Relaxed structures from a DFT study of the hcp Ru(0001) / W-terminated W5Si3-type W5Si3(110) junction

They can include metastable forms and reference structures, such as a clean host or a free molecule. Learned potentials proposed many of the starting structures, and made any amorphous part.

The stack (Ru73Si27W49), relaxed in r2SCAN under constraints:
149
Lattice="7.1953 0 0 -2.1101 14.0468 0 0 0 35" pbc="T T F"
Ru 5.655 0.292 6.5
Ru 1.026 1.17 6.5
Ru 3.592 2.048 6.5
Ru 6.158 2.926 6.5
Ru 1.53 3.804 6.5
Ru 4.096 4.682 6.5
Ru -0.533 5.559 6.5
Ru 2.033 6.437 6.5
Ru 4.6 7.315 6.5
Ru -0.029 8.193 6.5
Ru 2.537 9.071 6.5
Ru 5.103 9.949 6.5
Ru 0.474 10.827 6.5
Ru 3.041 11.705 6.5
Ru -1.588 12.583 6.5
Ru 0.978 13.461 6.5
Ru 7.193 0.001 8.632
Ru 2.564 0.879 8.632
Ru 5.13 1.757 8.632
Ru 0.501 2.635 8.632
Ru 3.068 3.512 8.632
Ru 5.634 4.39 8.632
Ru 1.005 5.268 8.632
Ru 3.571 6.146 8.632
Ru 6.138 7.024 8.632
Ru 1.509 7.902 8.632
Ru 4.075 8.78 8.632
Ru -0.554 9.658 8.632
Ru 2.013 10.536 8.632
Ru 4.579 11.414 8.632
Ru -0.05 12.292 8.632
Ru 2.516 13.17 8.632
Ru 5.66 0.295 10.746
Ru 3.59 2.048 10.741
Ru -0.539 5.555 10.742
Ru 2.046 6.431 10.745
Ru 3.046 11.695 10.748
Ru 1.052 1.163 10.759
Ru 6.169 2.928 10.753
Ru 1.545 3.808 10.769
Ru 4.084 4.689 10.779
Ru 4.566 7.312 10.772
Ru -0.03 8.204 10.757
Ru 2.539 9.067 10.767
Ru 5.11 9.948 10.759
Ru 0.479 10.826 10.754
Ru -1.583 12.582 10.756
Ru 0.971 13.462 10.767
Ru 5.123 1.778 12.833
Ru 6.082 7.021 12.819
Ru 0.564 2.613 12.893
Ru 5.608 4.382 12.863
Ru 1.005 5.248 12.907
Ru 1.533 7.893 12.906
Ru -0.581 9.68 12.852
Ru 2.017 10.547 12.902
Ru 4.595 11.398 12.892
Ru 2.519 13.156 12.864
Ru -2.062 14.037 12.859
Ru 2.567 0.88 12.974
Ru 3.054 3.53 12.975
Ru 3.572 6.133 13.005
Ru 4.09 8.791 12.952
Ru -0.083 12.294 12.957
Ru 5.687 0.33 14.84
Ru 6.242 2.889 14.93
Ru -0.623 5.596 14.926
Ru -0.083 8.196 14.86
Ru 3.674 2.037 15.047
Ru 1.979 6.472 15.035
W 2.561 9.086 15.019
Ru 0.398 10.803 15.04
Ru 3.113 11.727 15.017
W 1.02 13.441 15.029
W 1.552 3.837 15.196
W 4.581 7.316 15.249
W -1.621 12.531 15.211
W 1.08 1.151 15.265
W 4.098 4.66 15.263
Ru 5.117 9.938 15.48
Si 5.502 1.796 16.814
Si 0.177 6.649 16.819
Si 0.787 8.995 16.847
Si 2.804 13.505 16.842
Si 6.429 4.231 16.855
Si 1.792 11.243 16.883
Si 4.55 8.869 17.581
Si -1 13.637 17.571
W 3.144 1.404 17.675
Si 2.828 4.219 17.651
W 2.532 7.058 17.677
W 0.678 2.361 17.769
W 4.996 6.099 17.767
W -0.566 10.887 17.762
W 4.15 11.627 17.762
W 6.123 0.346 18.836
W 5.011 3.366 18.805
W 0.653 5.082 18.815
W -0.453 8.114 18.827
W 2.356 9.661 18.78
W 1.207 12.848 18.775
W 1.539 0.713 20.101
Si 4.095 1.114 20.121
Si -0.153 2.684 20.148
W 2.398 3.066 20.111
W 3.274 5.39 20.099
Si 5.823 5.769 20.15
Si 1.578 7.344 20.12
W 4.138 7.741 20.112
W 4.976 10.062 20.103
Si 0.34 10.503 20.133
Si 3.226 12.006 20.131
W -1.412 12.44 20.104
W 6.105 0.37 21.505
W 5.07 3.405 21.505
W 0.605 5.052 21.505
W -0.431 8.088 21.505
W 2.3 9.734 21.505
W 1.264 12.77 21.505
Si 2.837 4.229 22.416
Si 4.533 8.911 22.416
Si -0.968 13.593 22.416
W 3.268 1.416 22.523
W 0.712 2.359 22.523
W 4.963 6.099 22.523
W 2.407 7.041 22.523
W -0.537 10.781 22.523
W 4.102 11.723 22.523
Si 5.588 1.888 23.534
Si 6.435 4.229 23.532
Si 0.087 6.57 23.534
Si 0.935 8.911 23.532
Si 1.782 11.252 23.534
Si 2.63 13.593 23.532
W 7.06 0.018 24.543
W 4.116 3.758 24.543
W 1.559 4.7 24.543
W 5.811 8.44 24.543
W 3.254 9.382 24.543
W 0.31 13.122 24.543
Si 1.99 1.888 24.65
Si 3.685 6.57 24.65
Si 5.38 11.252 24.65
W 4.222 1.064 25.561
W -0.242 2.711 25.561
W 5.917 5.747 25.561
W 1.453 7.393 25.561
W 0.417 10.429 25.561
W 3.148 12.076 25.561

The stack (Ru73Si27W49), relaxed in r2SCAN under constraints:
149
Lattice="7.1953 0 0 -2.1101 14.0468 0 0 0 35" pbc="T T F"
Ru 5.655 0.292 6.5
Ru 1.026 1.17 6.5
Ru 3.592 2.048 6.5
Ru 6.158 2.926 6.5
Ru 1.53 3.804 6.5
Ru 4.096 4.682 6.5
Ru -0.533 5.559 6.5
Ru 2.033 6.437 6.5
Ru 4.6 7.315 6.5
Ru -0.029 8.193 6.5
Ru 2.537 9.071 6.5
Ru 5.103 9.949 6.5
Ru 0.474 10.827 6.5
Ru 3.041 11.705 6.5
Ru -1.588 12.583 6.5
Ru 0.978 13.461 6.5
Ru 7.193 0.001 8.632
Ru 2.564 0.879 8.632
Ru 5.13 1.757 8.632
Ru 0.501 2.635 8.632
Ru 3.068 3.512 8.632
Ru 5.634 4.39 8.632
Ru 1.005 5.268 8.632
Ru 3.571 6.146 8.632
Ru 6.138 7.024 8.632
Ru 1.509 7.902 8.632
Ru 4.075 8.78 8.632
Ru -0.554 9.658 8.632
Ru 2.013 10.536 8.632
Ru 4.579 11.414 8.632
Ru -0.05 12.292 8.632
Ru 2.516 13.17 8.632
Ru 5.671 0.294 10.747
Ru 3.594 2.049 10.749
Ru 6.169 2.93 10.747
Ru -0.547 5.559 10.732
Ru -0.025 8.192 10.75
Ru 0.486 10.84 10.744
Ru -1.576 12.592 10.735
Ru 1.038 1.168 10.768
Ru 1.552 3.805 10.768
Ru 4.08 4.683 10.772
Ru 2.036 6.433 10.768
Ru 4.574 7.325 10.78
Ru 2.555 9.067 10.751
Ru 5.092 9.935 10.757
Ru 3.038 11.697 10.763
Ru 0.967 13.454 10.763
Ru 5.137 1.773 12.843
Ru 6.084 7.02 12.83
Ru -0.582 9.694 12.825
Ru 0.56 2.619 12.899
Ru 5.606 4.39 12.868
Ru 0.993 5.241 12.902
Ru 1.545 7.915 12.909
Ru 4.073 8.798 12.931
Ru 2.01 10.519 12.917
Ru 4.651 11.403 12.879
Ru -0.069 12.299 12.941
Ru 2.519 13.167 12.862
Ru -2.06 14.023 12.867
Ru 2.563 0.876 12.96
Ru 3.063 3.522 12.987
Ru 3.58 6.14 12.995
Ru -0.114 8.213 14.839
Ru 5.706 0.313 14.86
Ru 6.234 2.91 14.938
Ru -0.633 5.599 14.938
W 3.203 11.68 14.905
Ru 3.684 2.006 15.037
W 1.943 6.478 14.994
Ru 0.372 10.813 15.03
Ru 2.523 9.035 15.139
W 0.969 13.434 15.06
W 1.066 1.148 15.226
W 1.555 3.78 15.231
W 4.086 4.649 15.3
W 4.579 7.39 15.264
Ru 5.104 9.97 15.516
Ru -1.539 12.593 15.468
Si 5.462 1.832 16.817
Si 0.123 6.71 16.837
Si 0.819 9.015 16.822
Si 6.407 4.266 16.87
Si 1.753 11.298 16.88
Si 2.749 13.541 16.858
Si 4.517 8.914 17.608
Si -1.043 13.68 17.589
W 3.095 1.459 17.668
Si 2.787 4.281 17.666
W 2.499 7.106 17.688
W -0.593 10.903 17.735
W 4.102 11.659 17.749
W 0.643 2.397 17.767
W 4.981 6.157 17.788
W 6.079 0.388 18.845
W 4.972 3.413 18.807
W 0.613 5.133 18.834
W -0.471 8.175 18.83
W 2.309 9.729 18.806
W 1.157 12.907 18.78
W 1.505 0.76 20.119
Si 4.059 1.167 20.126
W 2.36 3.113 20.114
W 3.241 5.438 20.111
Si 1.545 7.39 20.13
W 4.107 7.789 20.124
W 4.943 10.112 20.11
Si 0.3 10.553 20.136
Si 3.19 12.06 20.134
W -1.444 12.486 20.102
Si -0.192 2.727 20.15
Si 5.786 5.815 20.163
W 6.072 0.418 21.513
W 5.036 3.454 21.513
W 0.572 5.101 21.513
W -0.464 8.136 21.513
W 2.267 9.783 21.513
W 1.231 12.819 21.513
Si 2.804 4.277 22.425
Si 4.499 8.96 22.425
Si -1.001 13.642 22.425
W 3.234 1.465 22.531
W 0.678 2.407 22.531
W 4.929 6.147 22.531
W 2.373 7.09 22.531
W -0.571 10.83 22.531
W 4.068 11.772 22.531
Si 5.554 1.936 23.542
Si 6.401 4.277 23.541
Si 0.054 6.619 23.542
Si 0.901 8.96 23.541
Si 1.749 11.301 23.542
Si 2.596 13.642 23.541
W 7.026 0.066 24.552
W 4.082 3.806 24.552
W 1.526 4.749 24.552
W 5.777 8.488 24.552
W 3.221 9.431 24.552
W 0.277 13.171 24.552
Si 1.956 1.936 24.658
Si 3.651 6.619 24.658
Si 5.346 11.301 24.658
W 4.188 1.113 25.57
W -0.276 2.76 25.57
W 5.884 5.795 25.57
W 1.419 7.442 25.57
W 0.383 10.477 25.57
W 3.114 12.124 25.57

The stack (Ru73Si27W49), relaxed in r2SCAN under constraints:
149
Lattice="7.1953 0 0 -2.1101 14.0468 0 0 0 35" pbc="T T F"
Ru 5.655 0.292 6.5
Ru 1.026 1.17 6.5
Ru 3.592 2.048 6.5
Ru 6.158 2.926 6.5
Ru 1.53 3.804 6.5
Ru 4.096 4.682 6.5
Ru -0.533 5.559 6.5
Ru 2.033 6.437 6.5
Ru 4.6 7.315 6.5
Ru -0.029 8.193 6.5
Ru 2.537 9.071 6.5
Ru 5.103 9.949 6.5
Ru 0.474 10.827 6.5
Ru 3.041 11.705 6.5
Ru -1.588 12.583 6.5
Ru 0.978 13.461 6.5
Ru 7.193 0.001 8.632
Ru 2.564 0.879 8.632
Ru 5.13 1.757 8.632
Ru 0.501 2.635 8.632
Ru 3.068 3.512 8.632
Ru 5.634 4.39 8.632
Ru 1.005 5.268 8.632
Ru 3.571 6.146 8.632
Ru 6.138 7.024 8.632
Ru 1.509 7.902 8.632
Ru 4.075 8.78 8.632
Ru -0.554 9.658 8.632
Ru 2.013 10.536 8.632
Ru 4.579 11.414 8.632
Ru -0.05 12.292 8.632
Ru 2.516 13.17 8.632
Ru 1.021 1.171 10.743
Ru 3.597 2.047 10.749
Ru 4.099 4.674 10.729
Ru 5.121 9.946 10.738
Ru 0.985 13.462 10.746
Ru 5.681 0.283 10.761
Ru 6.171 2.933 10.775
Ru 1.505 3.811 10.776
Ru -0.526 5.548 10.757
Ru 1.994 6.439 10.756
Ru 4.602 7.326 10.751
Ru -0.021 8.197 10.78
Ru 2.534 9.072 10.754
Ru 0.479 10.816 10.753
Ru 3.049 11.702 10.76
Ru -1.597 12.586 10.771
Ru 2.545 0.896 12.835
Ru 3.04 3.51 12.847
Ru 3.515 6.116 12.789
Ru 4.052 8.829 12.85
Ru 5.18 1.732 12.889
Ru 5.619 4.374 12.931
Ru 6.137 7.024 12.91
Ru -0.544 9.668 12.915
Ru 2.026 10.527 12.902
Ru -0.052 12.286 12.863
Ru 2.565 13.16 12.859
Ru 7.191 0.004 12.985
Ru 0.476 2.649 12.978
Ru 0.997 5.268 13.016
Ru 1.545 7.906 12.96
Ru 4.558 11.407 12.976
W 4.297 7.317 14.827
Ru 1.01 13.508 14.841
Ru 3.658 2.018 14.915
Ru 3.969 4.727 14.945
Ru -0.633 5.593 15.034
W 0.052 8.192 15.01
Ru 0.53 10.867 15.015
W -1.552 12.564 15.047
Ru 1.099 1.158 15.058
Ru 5.073 9.887 15.066
W 6.154 2.966 15.205
W 1.509 3.829 15.173
W 3.015 11.657 15.205
W 5.704 0.284 15.269
Ru 1.818 6.408 15.47
Ru 2.516 9.114 15.458
Si 2.963 0.914 16.816
Si 4.897 5.681 16.844
Si 0.262 12.622 16.848
Si 3.872 3.332 16.858
Si 5.529 8.087 16.853
Si -0.73 10.359 16.906
Si 0.308 3.33 17.63
Si 2.047 7.999 17.565
Si 3.663 12.745 17.568
W 0.607 0.513 17.683
W 0.017 6.194 17.689
W 5.339 1.469 17.775
W 2.46 5.219 17.764
W 4.097 9.984 17.752
W 1.625 10.759 17.777
W 2.479 2.49 18.81
W 5.329 4.18 18.825
W 4.215 7.218 18.792
W -0.163 8.771 18.791
W -1.33 11.96 18.783
W 1.484 13.51 18.841
Si 1.567 0.226 20.127
W -0.128 2.177 20.109
W 0.747 4.5 20.098
Si -0.961 6.446 20.126
W 1.611 6.852 20.114
W 2.445 9.173 20.108
Si 4.999 9.599 20.132
Si 0.696 11.12 20.138
W 3.259 11.549 20.105
W 4.095 13.87 20.105
Si 4.512 1.792 20.153
Si 3.299 4.887 20.152
W 2.539 2.516 21.508
W 5.27 4.163 21.508
W 4.234 7.198 21.508
W -0.23 8.845 21.508
W -1.266 11.88 21.508
W 1.465 13.527 21.508
Si 0.307 3.339 22.42
Si 2.002 8.022 22.42
Si 3.697 12.704 22.42
W 0.738 0.527 22.526
W 5.377 1.469 22.526
W 2.433 5.209 22.526
W -0.124 6.152 22.526
W 4.128 9.891 22.526
W 1.571 10.834 22.526
Si 3.057 0.998 23.537
Si 3.905 3.339 23.536
Si 4.752 5.68 23.537
Si 5.6 8.022 23.536
Si -0.748 10.363 23.537
Si 0.099 12.704 23.536
W 1.585 2.868 24.547
W 6.224 3.81 24.547
W 3.28 7.55 24.547
W 0.724 8.493 24.547
W 4.975 12.233 24.547
W 2.419 13.175 24.547
Si 6.655 0.998 24.653
Si 1.154 5.68 24.653
Si 2.85 10.363 24.653
W 1.692 0.175 25.565
W 4.422 1.821 25.565
W 3.387 4.857 25.565
W 6.118 6.504 25.565
W 5.082 9.539 25.565
W 0.617 11.186 25.565

The stack (Ru72Si27W49), relaxed in r2SCAN under constraints:
148
Lattice="7.1953 0 0 -2.1101 14.0468 0 0 0 35" pbc="T T F"
Ru 5.655 0.292 6.5
Ru 1.026 1.17 6.5
Ru 3.592 2.048 6.5
Ru 6.158 2.926 6.5
Ru 1.53 3.804 6.5
Ru 4.096 4.682 6.5
Ru -0.533 5.559 6.5
Ru 2.033 6.437 6.5
Ru 4.6 7.315 6.5
Ru -0.029 8.193 6.5
Ru 2.537 9.071 6.5
Ru 5.103 9.949 6.5
Ru 0.474 10.827 6.5
Ru 3.041 11.705 6.5
Ru -1.588 12.583 6.5
Ru 0.978 13.461 6.5
Ru 7.193 0.001 8.632
Ru 2.564 0.879 8.632
Ru 5.13 1.757 8.632
Ru 0.501 2.635 8.632
Ru 3.068 3.512 8.632
Ru 5.634 4.39 8.632
Ru 1.005 5.268 8.632
Ru 3.571 6.146 8.632
Ru 6.138 7.024 8.632
Ru 1.509 7.902 8.632
Ru 4.075 8.78 8.632
Ru -0.554 9.658 8.632
Ru 2.013 10.536 8.632
Ru 4.579 11.414 8.632
Ru -0.05 12.292 8.632
Ru 2.516 13.17 8.632
Ru 5.67 0.296 10.742
Ru 3.588 2.049 10.742
Ru 6.17 2.931 10.744
Ru -0.553 5.571 10.745
Ru 2.561 9.067 10.742
Ru 0.479 10.832 10.748
Ru -1.575 12.592 10.733
Ru 1.04 1.168 10.766
Ru 1.546 3.809 10.766
Ru 4.076 4.689 10.773
Ru 2.037 6.434 10.755
Ru 4.588 7.321 10.791
Ru -0.027 8.193 10.752
Ru 5.104 9.931 10.756
Ru 3.041 11.691 10.761
Ru 0.965 13.449 10.758
Ru 5.126 1.775 12.829
Ru 2.515 13.161 12.846
Ru 0.557 2.617 12.894
Ru 5.592 4.388 12.857
Ru 0.978 5.249 12.911
Ru -1.064 7.082 12.878
Ru 1.509 7.957 12.867
Ru -0.579 9.612 12.862
Ru 2.018 10.511 12.912
Ru 4.66 11.398 12.869
Ru -0.074 12.295 12.93
Ru -2.056 14.019 12.867
Ru 2.566 0.866 12.965
Ru 3.051 3.525 12.982
Ru 3.575 6.141 12.992
Ru 4.086 8.797 12.951
Ru 5.695 0.31 14.837
Ru 6.218 2.92 14.917
Ru -0.674 5.629 14.94
W 1.858 6.576 14.927
W 3.214 11.678 14.878
Ru 3.672 2.018 15.037
Ru 0.401 10.749 14.984
Ru 2.528 9.059 15.129
W 0.962 13.38 15.057
W 1.07 1.155 15.197
W 1.53 3.834 15.224
W 4.612 7.386 15.184
W 4.026 4.692 15.259
Ru 5.096 9.93 15.398
Ru -1.544 12.59 15.373
Si 0.736 8.886 16.604
Si 5.483 1.769 16.781
Si 6.402 4.21 16.844
Si 0.169 6.562 16.84
Si 1.776 11.192 16.826
Si 2.767 13.466 16.822
Si 4.528 8.859 17.528
Si -1.023 13.601 17.527
W 3.111 1.374 17.631
Si 2.827 4.177 17.626
W 2.536 7.012 17.595
W 0.666 2.326 17.725
W 5.002 6.107 17.722
W -0.575 10.8 17.65
W 4.131 11.582 17.689
W -0.463 8.121 18.714
W 2.31 9.618 18.704
W 1.167 12.814 18.718
W 6.103 0.306 18.796
W 4.999 3.333 18.771
W 0.649 5.043 18.783
W 3.256 5.357 20.049
W 4.961 10.026 20.047
W -1.429 12.398 20.037
W 1.528 0.672 20.061
Si 4.079 1.076 20.072
Si -0.167 2.637 20.102
W 2.382 3.026 20.071
Si 5.809 5.743 20.098
Si 1.555 7.321 20.056
W 4.124 7.708 20.057
Si 0.321 10.461 20.063
Si 3.197 11.955 20.07
W 6.091 0.333 21.452
W 5.055 3.369 21.452
W 0.591 5.015 21.452
W -0.445 8.051 21.452
W 2.286 9.698 21.452
W 1.25 12.733 21.452
Si 2.823 4.192 22.364
Si 4.518 8.874 22.364
Si -0.982 13.557 22.364
W 3.253 1.38 22.47
W 0.697 2.322 22.47
W 4.948 6.062 22.47
W 2.392 7.005 22.47
W -0.552 10.744 22.47
W 4.087 11.687 22.47
Si 5.573 1.851 23.481
Si 6.42 4.192 23.48
Si 0.073 6.533 23.481
Si 0.92 8.874 23.48
Si 1.768 11.216 23.481
Si 2.615 13.557 23.48
W 4.101 3.721 24.491
W 1.545 4.663 24.491
W 5.796 8.403 24.491
W 3.24 9.346 24.491
W 0.296 13.086 24.491
W 4.935 14.028 24.491
Si 1.975 1.851 24.597
Si 3.67 6.533 24.597
Si 5.365 11.216 24.597
W 4.208 1.028 25.509
W -0.257 2.674 25.509
W 5.903 5.71 25.509
W 1.438 7.357 25.509
W 0.402 10.392 25.509
W 3.133 12.039 25.509

The stack (Ru72Si27W49), relaxed in r2SCAN under constraints:
148
Lattice="7.1953 0 0 -2.1101 14.0468 0 0 0 35" pbc="T T F"
Ru 5.655 0.292 6.5
Ru 1.026 1.17 6.5
Ru 3.592 2.048 6.5
Ru 6.158 2.926 6.5
Ru 1.53 3.804 6.5
Ru 4.096 4.682 6.5
Ru -0.533 5.559 6.5
Ru 2.033 6.437 6.5
Ru 4.6 7.315 6.5
Ru -0.029 8.193 6.5
Ru 2.537 9.071 6.5
Ru 5.103 9.949 6.5
Ru 0.474 10.827 6.5
Ru 3.041 11.705 6.5
Ru -1.588 12.583 6.5
Ru 0.978 13.461 6.5
Ru 7.193 0.001 8.632
Ru 2.564 0.879 8.632
Ru 5.13 1.757 8.632
Ru 0.501 2.635 8.632
Ru 3.068 3.512 8.632
Ru 5.634 4.39 8.632
Ru 1.005 5.268 8.632
Ru 3.571 6.146 8.632
Ru 6.138 7.024 8.632
Ru 1.509 7.902 8.632
Ru 4.075 8.78 8.632
Ru -0.554 9.658 8.632
Ru 2.013 10.536 8.632
Ru 4.579 11.414 8.632
Ru -0.05 12.292 8.632
Ru 2.516 13.17 8.632
Ru 3.572 2.042 10.731
Ru 6.185 2.94 10.708
Ru 1.507 3.82 10.727
Ru 4.084 4.686 10.741
Ru -0.548 5.561 10.69
Ru 2.529 9.065 10.738
Ru 0.485 10.803 10.695
Ru 5.662 0.284 10.755
Ru 1.039 1.172 10.751
Ru 2.043 6.475 10.787
Ru 4.556 7.283 10.757
Ru 0.002 8.183 10.764
Ru 5.081 9.97 10.753
Ru 3.073 11.732 10.756
Ru -1.611 12.564 10.774
Ru 0.983 13.451 10.768
Ru 5.113 1.826 12.761
Ru 2.953 3.455 12.793
Ru 5.645 4.378 12.809
Ru 0.944 5.321 12.819
Ru 6.091 7.045 12.831
Ru 4.089 8.736 12.834
Ru -0.599 9.607 12.793
Ru 2.093 10.549 12.824
Ru -0.075 12.172 12.793
Ru 0.029 0.004 12.867
Ru 2.602 0.923 12.933
Ru 2.495 13.179 12.939
Ru 0.555 2.63 12.998
Ru 3.528 6.08 13.122
Ru 1.54 7.982 13.303
Ru 4.5 11.444 13.359
Ru 4.135 3.952 14.919
Ru -0.729 5.544 14.946
Ru 0.675 10.235 14.903
Ru 4.67 0.907 14.998
Ru 5.611 8.599 14.96
Ru -0.023 13.335 14.95
W 6.644 2.818 15.168
W 1.676 4.888 15.247
W 3.188 9.474 15.238
W 2.644 12.13 15.385
W 4.767 13.8 15.379
W 1.941 2.04 15.505
W 3.707 6.684 15.518
Ru 1.079 7.571 15.9
Ru 5.341 11.233 15.912
Si 4.291 2.438 16.731
Si 6.009 7.103 16.722
Si 0.407 11.78 16.716
Si 3.37 0.077 16.751
Si 5.202 4.787 16.792
Si -0.395 9.431 16.821
W 5.676 0.537 17.745
Si 0.632 2.43 17.654
W 2.806 4.332 17.655
W 0.304 5.271 17.72
W 4.455 8.988 17.69
W 1.945 9.911 17.684
Si 4.016 11.816 17.722
W -1.053 13.644 17.716
Si 2.389 7.12 17.769
W 2.845 1.637 18.712
W 5.677 3.253 18.723
W 4.589 6.319 18.719
W 1.821 12.59 18.707
W 0.134 7.93 18.791
W -0.915 10.973 18.792
Si 4.857 0.87 20.094
W 0.233 1.267 20.065
W 1.099 3.599 20.069
Si 3.657 3.99 20.067
Si -0.615 5.553 20.094
W 1.957 5.938 20.1
W 2.788 8.283 20.099
Si 5.33 8.674 20.091
Si 1.089 10.238 20.09
W 3.63 10.632 20.084
W 4.472 12.966 20.09
Si -0.154 13.367 20.092
W 2.902 1.606 21.466
W 5.633 3.253 21.466
W 4.597 6.289 21.466
W 0.133 7.935 21.466
W -0.903 10.971 21.466
W 1.828 12.618 21.466
Si 0.67 2.43 22.378
Si 2.365 7.112 22.378
Si 4.06 11.794 22.378
W 5.739 0.56 22.484
W 2.795 4.3 22.484
W 0.239 5.242 22.484
W 4.491 8.982 22.484
W 1.934 9.924 22.484
W -1.01 13.664 22.484
Si 3.42 0.089 23.495
Si 4.267 2.43 23.494
Si 5.115 4.771 23.495
Si 5.963 7.112 23.494
Si -0.385 9.453 23.495
Si 0.462 11.794 23.494
W 1.948 1.958 24.505
W 6.587 2.901 24.505
W 3.643 6.641 24.505
W 1.087 7.583 24.505
W 5.338 11.323 24.505
W 2.782 12.265 24.505
Si 7.018 0.089 24.611
Si 1.517 4.771 24.611
Si 3.212 9.453 24.611
W 4.785 0.912 25.523
W 3.75 3.947 25.523
W -0.715 5.594 25.523
W 5.445 8.63 25.523
W 0.98 10.276 25.523
W -0.056 13.312 25.523

The stack (Ru73Si27W49, net moment 5.5 μB), relaxed in r2SCAN under constraints:
149
Lattice="7.1953 0 0 -2.1101 14.0468 0 0 0 35" pbc="T T F"
Ru 5.655 0.292 6.5
Ru 1.026 1.17 6.5
Ru 3.592 2.048 6.5
Ru 6.158 2.926 6.5
Ru 1.53 3.804 6.5
Ru 4.096 4.682 6.5
Ru -0.533 5.559 6.5
Ru 2.033 6.437 6.5
Ru 4.6 7.315 6.5
Ru -0.029 8.193 6.5
Ru 2.537 9.071 6.5
Ru 5.103 9.949 6.5
Ru 0.474 10.827 6.5
Ru 3.041 11.705 6.5
Ru -1.588 12.583 6.5
Ru 0.978 13.461 6.5
Ru 7.193 0.001 8.632
Ru 2.564 0.879 8.632
Ru 5.13 1.757 8.632
Ru 0.501 2.635 8.632
Ru 3.068 3.512 8.632
Ru 5.634 4.39 8.632
Ru 1.005 5.268 8.632
Ru 3.571 6.146 8.632
Ru 6.138 7.024 8.632
Ru 1.509 7.902 8.632
Ru 4.075 8.78 8.632
Ru -0.554 9.658 8.632
Ru 2.013 10.536 8.632
Ru 4.579 11.414 8.632
Ru -0.05 12.292 8.632
Ru 2.516 13.17 8.632
Ru 5.659 0.295 10.746
Ru 3.589 2.048 10.741
Ru -0.539 5.556 10.742
Ru 2.046 6.431 10.745
Ru 3.046 11.696 10.749
Ru 1.051 1.164 10.76
Ru 6.168 2.928 10.753
Ru 1.545 3.808 10.769
Ru 4.083 4.689 10.779
Ru 4.566 7.312 10.772
Ru -0.03 8.204 10.757
Ru 2.538 9.067 10.767
Ru 5.109 9.948 10.759
Ru 0.478 10.826 10.754
Ru -1.584 12.582 10.756
Ru 0.97 13.462 10.768
Ru 5.121 1.779 12.832
Ru 6.082 7.021 12.819
Ru 0.563 2.613 12.893
Ru 5.608 4.383 12.862
Ru 1.004 5.249 12.907
Ru 1.532 7.893 12.906
Ru -0.582 9.68 12.853
Ru 2.016 10.547 12.901
Ru 4.594 11.398 12.893
Ru 2.517 13.156 12.864
Ru -2.063 14.037 12.859
Ru 2.566 0.88 12.976
Ru 3.053 3.53 12.974
Ru 3.571 6.133 13.003
Ru 4.089 8.791 12.951
Ru -0.083 12.295 12.957
Ru 5.685 0.331 14.838
Ru 6.239 2.89 14.927
Ru -0.625 5.596 14.925
Ru -0.083 8.196 14.859
Ru 3.673 2.038 15.047
Ru 1.979 6.472 15.034
W 2.56 9.085 15.018
Ru 0.399 10.803 15.039
Ru 3.111 11.728 15.016
W 1.018 13.442 15.032
W 1.551 3.837 15.197
W 4.581 7.316 15.247
W -1.622 12.532 15.209
W 1.077 1.152 15.263
W 4.096 4.661 15.266
Ru 5.116 9.939 15.472
Si 5.504 1.795 16.813
Si 0.181 6.646 16.819
Si 0.787 8.996 16.847
Si 2.807 13.504 16.841
Si 6.43 4.23 16.854
Si 1.793 11.241 16.882
Si 4.551 8.87 17.577
Si -0.999 13.637 17.569
W 3.144 1.405 17.674
Si 2.829 4.218 17.651
W 2.535 7.056 17.676
W 0.68 2.36 17.771
W 4.997 6.099 17.767
W -0.567 10.887 17.76
W 4.151 11.626 17.762
W 6.124 0.345 18.836
W 5.012 3.366 18.804
W 0.654 5.081 18.814
W -0.452 8.113 18.825
W 2.357 9.659 18.778
W 1.207 12.848 18.772
W 1.54 0.713 20.101
Si 4.097 1.113 20.121
Si -0.154 2.684 20.148
W 2.398 3.065 20.11
W 3.275 5.391 20.098
Si 5.825 5.769 20.15
Si 1.576 7.344 20.12
W 4.137 7.741 20.111
W 4.977 10.063 20.102
Si 0.342 10.503 20.132
Si 3.224 12.006 20.131
W -1.412 12.439 20.104
W 6.105 0.37 21.505
W 5.07 3.405 21.505
W 0.605 5.052 21.505
W -0.431 8.088 21.505
W 2.3 9.734 21.505
W 1.264 12.77 21.505
Si 2.837 4.229 22.416
Si 4.533 8.911 22.416
Si -0.968 13.593 22.416
W 3.268 1.416 22.523
W 0.712 2.359 22.523
W 4.963 6.099 22.523
W 2.407 7.041 22.523
W -0.537 10.781 22.523
W 4.102 11.723 22.523
Si 5.588 1.888 23.534
Si 6.435 4.229 23.532
Si 0.087 6.57 23.534
Si 0.935 8.911 23.532
Si 1.782 11.252 23.534
Si 2.63 13.593 23.532
W 7.06 0.018 24.543
W 4.116 3.758 24.543
W 1.559 4.7 24.543
W 5.811 8.44 24.543
W 3.254 9.382 24.543
W 0.31 13.122 24.543
Si 1.99 1.888 24.65
Si 3.685 6.57 24.65
Si 5.38 11.252 24.65
W 4.222 1.064 25.561
W -0.242 2.711 25.561
W 5.917 5.747 25.561
W 1.453 7.393 25.561
W 0.417 10.429 25.561
W 3.148 12.076 25.561
